Relaxed structures from a DFT study of In on Si's site next to Te on Si's site in Si (Fd-3m)

They can include metastable forms, forms that only their symmetry keeps from distorting, and reference structures, such as a clean host or a free molecule. Many lattices were held, and may come from another functional. Learned potentials proposed many of the starting structures, and made any amorphous part.

A supercell with the defect (1 In, 214 Si and 1 Te atoms, charge +1), relaxed in r2SCAN:
216
Lattice="16.3327 0 0 0 0 16.3327 0 -16.3327 0" pbc="T T T"
Si 0.681 -15.647 0.679
Si 6.137 -15.647 0.689
Si 11.567 -15.649 0.679
Si 3.406 -12.925 0.683
Si 8.848 -12.927 0.679
Si 14.287 -12.929 0.679
Si 0.681 -10.197 0.692
Si 6.126 -10.207 0.681
Si 11.566 -10.21 0.68
Si 3.405 -7.486 0.682
Si 8.846 -7.487 0.682
Si 14.286 -7.499 0.69
Si 0.68 -4.768 0.682
Si 6.125 -4.766 0.682
Si 11.564 -4.767 0.683
Si 3.407 -2.042 0.681
Si 8.837 -2.043 0.69
Si 14.287 -2.042 0.68
Si 4.77 -14.283 2.038
Si 10.209 -14.287 2.038
Si 15.652 -14.287 2.038
Si 2.047 -11.562 2.039
Si 7.488 -11.567 2.04
Si 12.927 -11.569 2.038
Si 4.766 -8.846 2.041
Si 10.207 -8.847 2.04
Si 15.649 -8.847 2.041
Si 2.043 -6.126 2.04
Si 7.486 -6.126 2.041
Si 12.924 -6.13 2.039
Si 4.766 -3.403 2.039
Si 10.203 -3.406 2.04
Si 15.649 -3.405 2.034
Si 2.046 -0.676 2.034
Si 7.488 -0.677 2.039
Si 12.927 -0.679 2.037
Si 3.407 -15.648 3.392
Si 8.839 -15.647 3.39
Si 14.283 -15.644 3.396
Si 0.676 -12.918 3.392
Si 6.126 -12.925 3.402
Si 11.565 -12.926 3.399
Si 3.405 -10.206 3.403
Si 8.846 -10.207 3.402
Si 14.286 -10.2 3.391
Si 0.685 -7.499 3.39
Si 6.126 -7.486 3.402
Si 11.565 -7.486 3.402
Si 3.408 -4.769 3.398
Si 8.845 -4.766 3.403
Si 14.287 -4.768 3.393
Si 0.68 -2.041 3.386
Si 6.139 -2.045 3.388
Si 11.558 -2.038 3.392
Si 2.053 -14.272 4.744
Si 15.651 -11.546 4.742
Si 15.641 -6.155 4.733
Si 2.04 -3.399 4.743
Si 12.913 -3.412 4.745
Si 4.797 -0.667 4.73
Si 10.186 -0.679 4.741
Si 15.653 -0.681 4.742
Si 7.489 -14.283 4.757
Si 12.925 -14.285 4.759
Si 4.767 -11.564 4.761
Si 10.207 -11.567 4.761
Si 2.043 -8.848 4.762
Si 7.486 -8.846 4.761
Si 12.924 -8.849 4.758
Si 4.765 -6.125 4.762
Si 10.204 -6.126 4.761
Si 7.488 -3.403 4.761
Si 0.652 -15.611 6.089
Si 6.136 -15.648 6.12
Si 11.532 -15.648 6.09
Si 3.403 -12.921 6.124
Si 8.845 -12.925 6.121
Si 14.287 -12.894 6.09
Si 0.68 -10.207 6.121
Si 6.125 -10.206 6.122
Si 11.564 -10.206 6.122
Si 3.408 -7.491 6.12
Si 8.845 -7.486 6.122
Si 14.287 -7.496 6.121
Si 0.699 -4.819 6.07
Si 6.13 -4.769 6.119
Si 11.56 -4.764 6.125
Si 3.46 -2.059 6.067
Si 8.846 -2.042 6.12
Si 14.251 -2.013 6.09
Si 15.516 -3.563 7.329
Si 2.205 -0.541 7.322
Si 4.784 -14.272 7.475
Si 10.202 -14.284 7.482
Si 15.639 -14.234 7.452
Si 2.041 -11.564 7.486
Si 7.488 -11.562 7.481
Si 12.924 -11.563 7.482
Si 15.648 -8.854 7.483
Si 4.765 -8.848 7.485
Si 10.202 -8.848 7.481
Si 2.039 -6.145 7.488
Si 7.487 -6.126 7.484
Si 12.913 -6.143 7.476
Si 4.784 -3.399 7.487
Si 10.204 -3.402 7.486
Si 7.494 -0.676 7.482
Si 12.872 -0.667 7.45
Si 14.161 -15.523 8.704
Si 8.848 -15.647 8.847
Si 0.677 -12.919 8.85
Si 11.531 -12.892 8.847
Si 3.407 -10.207 8.847
Si 8.836 -10.197 8.846
Si 14.286 -10.21 8.847
Si 0.679 -7.503 8.848
Si 6.137 -7.499 8.843
Si 3.458 -4.819 8.828
Si 8.845 -4.768 8.847
Te 0.749 -2.104 8.779
Si 6.142 -2.041 8.847
Si 11.558 -2.039 8.849
Si 3.438 -15.611 8.876
Si 6.135 -12.918 8.851
Si 11.557 -7.496 8.852
Si 14.25 -4.8 8.879
Si 7.49 -14.287 10.208
Si 2.076 -14.234 10.221
Si 12.885 -14.245 10.189
Si 15.649 -11.564 10.211
Si 4.786 -11.546 10.209
Si 10.185 -11.546 10.21
Si 2.045 -8.854 10.212
Si 12.926 -8.851 10.209
Si 7.486 -8.847 10.211
Si 4.795 -6.155 10.219
Si 10.184 -6.147 10.21
Si 15.651 -6.148 10.209
Si 7.493 -3.405 10.211
Si 12.87 -3.439 10.222
Si 4.785 -0.681 10.207
Si 10.203 -0.677 10.211
Si 2.199 -3.564 10.345
In 15.435 -0.467 10.425
Si 11.575 -15.656 11.565
Si 6.132 -15.644 11.577
Si 3.437 -12.894 11.573
Si 8.848 -12.929 11.573
Si 14.295 -12.937 11.565
Si 0.68 -10.209 11.574
Si 6.137 -10.2 11.574
Si 11.566 -10.21 11.573
Si 3.406 -7.496 11.573
Si 8.838 -7.499 11.574
Si 14.282 -7.495 11.578
Si 0.648 -4.8 11.61
Si 6.135 -4.767 11.573
Si 11.53 -4.8 11.574
Si 3.437 -2.013 11.609
Si 8.848 -2.042 11.573
Si 0.824 -15.523 11.699
Si 14.159 -2.19 11.701
Si 4.768 -14.285 12.935
Si 10.214 -14.294 12.927
Si 2.045 -11.563 12.936
Si 7.489 -11.569 12.933
Si 12.933 -11.574 12.927
Si 10.208 -8.85 12.934
Si 15.651 -8.851 12.934
Si 4.769 -8.849 12.936
Si 2.052 -6.143 12.947
Si 7.489 -6.13 12.936
Si 12.924 -6.13 12.936
Si 4.782 -3.412 12.947
Si 10.201 -3.405 12.937
Si 7.49 -0.679 12.933
Si 15.671 -14.245 12.975
Si 15.638 -3.438 12.99
Si 2.077 -0.667 12.988
Si 12.886 -0.698 12.974
Si 14.295 -15.656 14.285
Si 3.438 -15.648 14.328
Si 8.848 -15.649 14.293
Si 0.681 -12.892 14.329
Si 6.129 -12.926 14.295
Si 11.57 -12.932 14.29
Si 3.405 -10.206 14.296
Si 8.848 -10.21 14.294
Si 14.287 -10.21 14.294
Si 0.675 -7.496 14.303
Si 6.125 -7.486 14.295
Si 11.564 -7.49 14.296
Si 3.403 -4.764 14.299
Si 8.844 -4.767 14.296
Si 14.286 -4.8 14.33
Si 0.678 -2.039 14.302
Si 6.135 -2.038 14.302
Si 11.532 -2.042 14.328
Si 12.933 -14.294 15.647
Si 2.045 -14.284 15.658
Si 7.49 -14.287 15.651
Si 4.767 -11.567 15.653
Si 10.21 -11.57 15.65
Si 15.65 -11.546 15.675
Si 12.926 -8.85 15.652
Si 2.046 -8.848 15.658
Si 7.487 -8.847 15.653
Si 4.766 -6.126 15.656
Si 10.206 -6.126 15.654
Si 15.65 -6.147 15.676
Si 2.041 -3.402 15.656
Si 7.488 -3.406 15.657
Si 12.923 -3.405 15.659
Si 4.786 -0.679 15.674
Si 10.186 -0.678 15.674
Si 15.649 -0.676 15.657
